Relaxed structures: P212121 Ag2SiO3(001) on P63mc CdS(11-20)

3 cells of Ag2SiO3(001) on 2 of CdS(11-20), with [010] along [1-100]; the film is strained by +2.7% and −1.0% in the plane and −1.5% along its normal. The learned potential PET-MAD placed the film on the substrate, for up to three pairs of terminations. DFT then relaxed up to 6 Å on each side of the interface, with the rest of the substrate held and the rest of the film rigid, and the same atoms of each slab alone.

The interface (60 Ag, 36 Cd, 90 O, 36 S and 30 Si atoms), relaxed in r2SCAN+rVV10:
252
Lattice="0 7.1867 0 -13.5215 0 0 0 0 56" pbc="T T F"
S -12.779 2.268 6.842
S -6.018 2.268 6.842
S -9.399 4.918 6.846
S -2.638 4.918 6.846
Cd -10.474 2.802 7.461
Cd -3.713 2.802 7.461
Cd -7.093 4.382 7.46
Cd -0.332 4.382 7.46
Cd -6.769 1.165 8.964
Cd -0.008 1.165 8.964
Cd -10.15 6.02 8.967
Cd -3.39 6.02 8.967
S -9.335 1.238 9.064
S -2.574 1.238 9.064
S -12.716 5.948 9.063
S -5.955 5.948 9.063
S -12.713 2.373 11.085
S -5.952 2.373 11.085
S -9.332 4.813 11.087
S -2.571 4.813 11.087
Cd -10.165 2.417 11.157
Cd -3.404 2.417 11.157
Cd -6.784 4.767 11.157
Cd -0.023 4.767 11.157
Cd -13.519 1.198 13.182
S -9.299 1.198 13.182
Cd -6.758 1.198 13.182
S -2.538 1.198 13.182
S -12.679 5.989 13.182
Cd -10.138 5.989 13.182
S -5.918 5.989 13.182
Cd -3.378 5.989 13.182
S -12.679 2.396 15.257
Cd -10.138 2.396 15.257
S -5.918 2.396 15.257
Cd -3.378 2.396 15.257
Cd -13.519 4.791 15.257
S -9.299 4.791 15.257
Cd -6.758 4.791 15.257
S -2.538 4.791 15.257
Cd -13.519 1.198 17.332
S -9.299 1.198 17.332
Cd -6.758 1.198 17.332
S -2.538 1.198 17.332
S -12.679 5.989 17.332
Cd -10.138 5.989 17.332
S -5.918 5.989 17.332
Cd -3.378 5.989 17.332
S -5.891 2.444 19.344
S -12.662 2.55 19.276
S -2.456 4.722 19.342
Cd -6.886 4.777 19.32
Cd -10.132 2.413 19.398
Cd -3.352 2.354 19.442
S -9.395 4.835 19.489
Cd -13.435 4.959 19.541
Cd -6.692 1.172 21.339
S -5.862 5.966 21.293
S -9.243 1.145 21.428
Cd -0.056 1.526 21.355
Cd -3.327 5.841 21.402
S -2.593 1.062 21.506
S -12.73 6.338 21.548
Cd -10.232 5.95 21.704
S -12.528 3.24 23.046
Cd -6.77 4.657 23.222
S -2.421 4.266 23.31
Cd -10.197 2.421 23.482
S -6.047 2.23 23.575
Cd -3.56 1.971 23.692
S -9.222 4.762 23.706
Ag -8.198 0.237 23.788
Cd -13.478 5.486 23.886
Ag -0.281 1.633 24.159
Ag -4.149 5.481 24.366
O -10.546 0.483 24.451
O -6.057 6.37 24.696
O -1.354 7.065 24.698
Ag -1.732 3.665 25.562
Ag -7.005 3.141 25.684
Si -11.247 0.083 25.823
O -12.05 5.833 25.784
O -3.235 1.066 26.096
Ag -10.726 4.077 26.098
Si -2.065 7.054 26.148
O -7.766 0.475 26.219
O -12.327 1.266 26.214
Si -6.548 6.552 26.224
O -2.662 5.628 26.533
O -9.258 2.59 26.634
O -7.003 5.142 26.835
O -10.185 0.072 27.102
O -5.119 2.716 27.06
O -5.388 0.021 27.177
Si -8.914 1.132 27.21
O -0.584 2.942 27.226
O -0.99 0.298 27.321
Si -4.391 1.324 27.301
Si -13.408 1.511 27.414
Ag -13.194 5.1 27.667
Ag -4.251 4.825 27.779
Ag -8.712 4.95 27.99
O -8.333 1.154 28.731
O -3.681 1.226 28.767
O -12.648 1.371 28.844
Ag -6.806 2.938 28.821
Ag -11.322 3.125 28.919
Ag -2.332 3.055 28.949
Ag -2.531 6.564 29.404
Ag -11.526 6.692 29.427
O -5.622 4.828 29.546
O -10.16 4.876 29.54
O -1.038 4.873 29.498
Ag -6.957 6.663 29.471
Ag -9.604 1.421 30.5
Ag -5.097 1.421 30.5
Ag -0.59 1.421 30.5
Si -9.397 4.95 30.983
Si -4.89 4.95 30.983
Si -0.383 4.95 30.983
O -12.777 3.754 31.101
O -8.27 3.754 31.101
O -3.763 3.754 31.101
O -13.312 6.416 31.251
O -8.805 6.416 31.251
O -4.298 6.416 31.251
O -11.055 1.925 31.977
O -6.548 1.925 31.977
O -2.04 1.925 31.977
O -10.525 4.59 32.133
O -6.017 4.59 32.133
O -1.51 4.59 32.133
Si -11.648 3.39 32.249
Si -7.141 3.39 32.249
Si -2.634 3.39 32.249
Ag -11.856 6.923 32.729
Ag -7.349 6.923 32.729
Ag -2.842 6.923 32.729
O -12.324 3.482 33.725
O -7.817 3.482 33.725
O -3.309 3.482 33.725
Ag -9.23 1.696 33.789
Ag -4.723 1.696 33.789
Ag -0.216 1.696 33.789
Ag -9.056 5.292 34.352
Ag -4.548 5.292 34.352
Ag -0.041 5.292 34.352
O -10.47 7.082 34.411
O -5.963 7.082 34.411
O -1.456 7.082 34.411
Ag -10.942 3.326 35.41
Ag -6.435 3.326 35.41
Ag -1.928 3.326 35.41
Si -11.149 6.984 35.885
Si -6.642 6.984 35.885
Si -2.135 6.984 35.885
O -12.276 0.993 36.004
O -7.769 0.993 36.004
O -3.262 0.993 36.004
O -11.741 5.518 36.154
O -7.234 5.518 36.154
O -2.726 5.518 36.154
O -9.489 2.821 36.888
O -4.982 2.821 36.888
O -0.475 2.821 36.888
O -10.023 0.159 37.036
O -5.515 0.159 37.036
O -1.008 0.159 37.036
Si -13.403 1.355 37.155
Si -8.896 1.355 37.155
Si -4.388 1.355 37.155
Ag -13.196 5.012 37.632
Ag -8.689 5.012 37.632
Ag -4.181 5.012 37.632
O -12.725 1.26 38.63
O -8.218 1.26 38.63
O -3.711 1.26 38.63
Ag -11.317 3.049 38.688
Ag -6.81 3.049 38.688
Ag -2.303 3.049 38.688
O -10.075 4.851 39.316
O -5.568 4.851 39.316
O -1.061 4.851 39.316
Ag -11.483 6.643 39.255
Ag -6.976 6.643 39.255
Ag -2.469 6.643 39.255
Ag -9.604 1.421 40.309
Ag -5.097 1.421 40.309
Ag -0.59 1.421 40.309
Si -9.397 4.95 40.792
Si -4.89 4.95 40.792
Si -0.383 4.95 40.792
O -12.777 3.754 40.91
O -8.27 3.754 40.91
O -3.763 3.754 40.91
O -13.312 6.416 41.059
O -8.805 6.416 41.059
O -4.298 6.416 41.059
O -11.055 1.925 41.786
O -6.548 1.925 41.786
O -2.04 1.925 41.786
O -10.525 4.59 41.941
O -6.017 4.59 41.941
O -1.51 4.59 41.941
Si -11.648 3.39 42.057
Si -7.141 3.39 42.057
Si -2.634 3.39 42.057
Ag -11.856 6.923 42.538
Ag -7.349 6.923 42.538
Ag -2.842 6.923 42.538
O -12.36 3.475 43.511
O -7.853 3.475 43.511
O -3.346 3.475 43.511
Ag -9.187 1.692 43.682
Ag -4.679 1.692 43.682
Ag -0.172 1.692 43.682
Ag -9.166 5.357 44.079
Ag -4.659 5.357 44.079
Ag -0.152 5.357 44.079
O -10.559 0.064 44.283
O -6.052 0.064 44.283
O -1.545 0.064 44.283
Ag -11.007 3.177 45.24
Ag -6.5 3.177 45.24
Ag -1.993 3.177 45.24
O -11.869 5.53 45.78
O -7.362 5.53 45.78
O -2.855 5.53 45.78
Si -11.195 6.97 45.765
Si -6.688 6.97 45.765
Si -2.181 6.97 45.765
O -12.264 0.98 46.15
O -7.757 0.98 46.15
O -3.249 0.98 46.15
Ag -13.217 4.256 46.697
Ag -8.71 4.256 46.697
Ag -4.203 4.256 46.697
O -10.001 7.047 46.882
O -5.494 7.047 46.882
O -0.987 7.047 46.882
O -9.801 2.507 46.959
O -5.294 2.507 46.959
O -0.787 2.507 46.959
Si -13.502 1.124 47.234
Si -8.995 1.124 47.234
Si -4.487 1.124 47.234
O -13.107 1.02 48.791
O -8.599 1.02 48.791
O -4.092 1.02 48.791
Ag -10.955 1.124 49.139
Ag -6.448 1.124 49.139
Ag -1.941 1.124 49.139

The strained slab of P212121 Ag2SiO3(001) alone (60 Ag, 90 O and 30 Si atoms), relaxed in r2SCAN+rVV10:
180
Lattice="0 7.1867 0 -13.5215 0 0 0 0 38.4" pbc="T T F"
Ag -12.98 0.107 6.521
Ag -8.704 7.109 6.616
O -1.498 0.265 6.977
O -6.489 7.18 7.024
O -10.782 0.15 7.065
Ag -4.637 6.058 7.204
Si -2.112 0.067 8.411
Si -11.236 0.035 8.606
Si -6.81 0.021 8.606
O -2.931 5.815 8.561
O -3.222 1.227 8.789
O -12.253 1.291 8.948
O -7.765 1.315 8.929
O -12.036 5.836 8.873
Ag -1.897 4.055 8.994
O -7.571 5.827 8.996
Ag -10.964 4.081 9.096
Ag -6.409 4.106 9.06
O -5.5 0.2 9.602
O -1.028 0.149 9.677
O -10.013 0.191 9.709
Si -4.38 1.372 9.926
O -4.996 2.845 9.877
Si -13.473 1.347 10.033
O -9.619 2.831 10.034
O -0.63 2.792 10.017
Si -8.945 1.392 10.06
Ag -13.255 5.141 10.547
Ag -4.147 5.122 10.457
Ag -8.76 5.134 10.626
O -3.788 1.106 11.434
O -12.828 1.087 11.516
O -8.256 1.143 11.524
Ag -11.452 2.978 11.705
Ag -6.867 3.019 11.683
Ag -2.415 2.998 11.689
Ag -11.454 6.65 12.113
Ag -6.91 6.658 12.099
Ag -2.424 6.667 12.053
O -5.567 4.868 12.235
O -10.14 4.851 12.277
O -1.108 4.871 12.261
Ag -9.602 1.422 13.231
Ag -5.095 1.422 13.231
Ag -0.588 1.422 13.231
Si -9.395 4.952 13.713
Si -4.888 4.952 13.713
Si -0.381 4.952 13.713
O -12.775 3.755 13.832
O -8.268 3.755 13.832
O -3.76 3.755 13.832
O -13.31 6.417 13.981
O -8.803 6.417 13.981
O -4.296 6.417 13.981
O -11.053 1.927 14.708
O -6.545 1.927 14.708
O -2.038 1.927 14.708
O -10.523 4.591 14.863
O -6.015 4.591 14.863
O -1.508 4.591 14.863
Si -11.646 3.392 14.979
Si -7.139 3.392 14.979
Si -2.632 3.392 14.979
Ag -11.854 6.924 15.459
Ag -7.347 6.924 15.459
Ag -2.84 6.924 15.459
Ag -9.228 1.698 16.519
Ag -4.721 1.698 16.519
Ag -0.213 1.698 16.519
O -12.322 3.483 16.455
O -7.814 3.483 16.455
O -3.307 3.483 16.455
Ag -9.054 5.293 17.082
Ag -4.546 5.293 17.082
Ag -0.039 5.293 17.082
O -10.468 7.083 17.142
O -5.961 7.083 17.142
O -1.454 7.083 17.142
Ag -10.94 3.328 18.14
Ag -6.433 3.328 18.14
Ag -1.925 3.328 18.14
Si -11.147 6.985 18.616
Si -6.64 6.985 18.616
Si -2.133 6.985 18.616
O -12.274 0.995 18.735
O -7.767 0.995 18.735
O -3.26 0.995 18.735
O -11.739 5.519 18.884
O -7.232 5.519 18.884
O -2.724 5.519 18.884
O -9.487 2.822 19.618
O -4.98 2.822 19.618
O -0.473 2.822 19.618
O -10.02 0.16 19.766
O -5.513 0.16 19.766
O -1.006 0.16 19.766
Si -13.4 1.357 19.885
Si -8.893 1.357 19.885
Si -4.386 1.357 19.885
Ag -13.194 5.013 20.362
Ag -8.687 5.013 20.362
Ag -4.179 5.013 20.362
O -12.723 1.262 21.36
O -8.216 1.262 21.36
O -3.709 1.262 21.36
Ag -11.315 3.05 21.419
Ag -6.808 3.05 21.419
Ag -2.3 3.05 21.419
O -10.073 4.852 22.047
O -5.566 4.852 22.047
O -1.059 4.852 22.047
Ag -11.481 6.644 21.986
Ag -6.974 6.644 21.986
Ag -2.467 6.644 21.986
Ag -9.602 1.422 23.039
Ag -5.095 1.422 23.039
Ag -0.588 1.422 23.039
Si -9.395 4.952 23.522
Si -4.888 4.952 23.522
Si -0.381 4.952 23.522
O -12.775 3.755 23.64
O -8.268 3.755 23.64
O -3.76 3.755 23.64
O -13.31 6.417 23.79
O -8.803 6.417 23.79
O -4.296 6.417 23.79
O -11.053 1.927 24.516
O -6.545 1.927 24.516
O -2.038 1.927 24.516
O -10.523 4.591 24.672
O -6.015 4.591 24.672
O -1.508 4.591 24.672
Si -11.646 3.392 24.787
Si -7.139 3.392 24.787
Si -2.632 3.392 24.787
Ag -11.854 6.924 25.268
Ag -7.347 6.924 25.268
Ag -2.84 6.924 25.268
O -12.358 3.477 26.241
O -7.851 3.477 26.241
O -3.344 3.477 26.241
Ag -9.185 1.693 26.413
Ag -4.677 1.693 26.413
Ag -0.17 1.693 26.413
Ag -9.164 5.358 26.81
Ag -4.657 5.358 26.81
Ag -0.149 5.358 26.81
O -10.557 0.065 27.013
O -6.05 0.065 27.013
O -1.543 0.065 27.013
Ag -11.005 3.178 27.97
Ag -6.498 3.178 27.97
Ag -1.991 3.178 27.97
O -11.867 5.532 28.51
O -7.36 5.532 28.51
O -2.853 5.532 28.51
Si -11.193 6.971 28.495
Si -6.686 6.971 28.495
Si -2.179 6.971 28.495
O -12.262 0.982 28.88
O -7.755 0.982 28.88
O -3.247 0.982 28.88
Ag -13.215 4.257 29.427
Ag -8.708 4.257 29.427
Ag -4.201 4.257 29.427
O -9.999 7.049 29.613
O -5.492 7.049 29.613
O -0.985 7.049 29.613
O -9.799 2.509 29.689
O -5.292 2.509 29.689
O -0.785 2.509 29.689
Si -13.5 1.125 29.965
Si -8.993 1.125 29.965
Si -4.485 1.125 29.965
O -13.104 1.021 31.521
O -8.597 1.021 31.521
O -4.09 1.021 31.521
Ag -10.953 1.125 31.87
Ag -6.446 1.125 31.87
Ag -1.939 1.125 31.87
